Relaxed structures: Rb3TaS2Se2

In Rb3TaS2Se2, every Rb atom was replaced by Na, K or Cs. Each began in the structure of Rb3TaS2Se2, and the atoms and the lattice relaxed within its symmetry.

Na3TaS2Se2 (Fmm2), relaxed in r2SCAN:
{"group": "Fmm2", "cell": {"a": 9.494, "b": 10.994, "c": 7.576}, "sites": [["Na", "4a", 0, 0, 0], ["Na", "8b", 0.25, 0.25, 0.1005], ["S", "8d", 0.1908, 0, 0.6867], ["Se", "8c", 0, 0.1885, 0.3407], ["Ta", "4a", 0, 0, 0.5095]]}

K3TaS2Se2 (Fmm2), relaxed in PBEsol:
{"group": "Fmm2", "cell": {"a": 10.001, "b": 11.996, "c": 8.035}, "sites": [["K", "4a", 0, 0, 0.004], ["K", "8b", 0.25, 0.25, 0.1013], ["S", "8d", 0.1811, 0, 0.6769], ["Se", "8c", 0, 0.1708, 0.3477], ["Ta", "4a", 0, 0, 0.5098]]}

K3TaS2Se2 (Fmm2), held on the lattice of Rb3TaS2Se2, relaxed in r2SCAN:
{"group": "Fmm2", "cell": {"a": 10.408, "b": 12.663, "c": 8.454}, "sites": [["K", "4a", 0, 0, 0.9979], ["K", "8b", 0.25, 0.25, 0.1151], ["S", "8d", 0.1751, 0, 0.6648], ["Se", "8c", 0, 0.1627, 0.3508], ["Ta", "4a", 0, 0, 0.5062]]}

K3TaS2Se2 (Fmm2), held on the lattice of Rb3TaS2Se2, relaxed in PBEsol:
{"group": "Fmm2", "cell": {"a": 10.195, "b": 12.587, "c": 8.354}, "sites": [["K", "4a", 0, 0, 0.9979], ["K", "8b", 0.25, 0.25, 0.1137], ["S", "8d", 0.1783, 0, 0.6669], ["Se", "8c", 0, 0.1635, 0.3501], ["Ta", "4a", 0, 0, 0.5063]]}
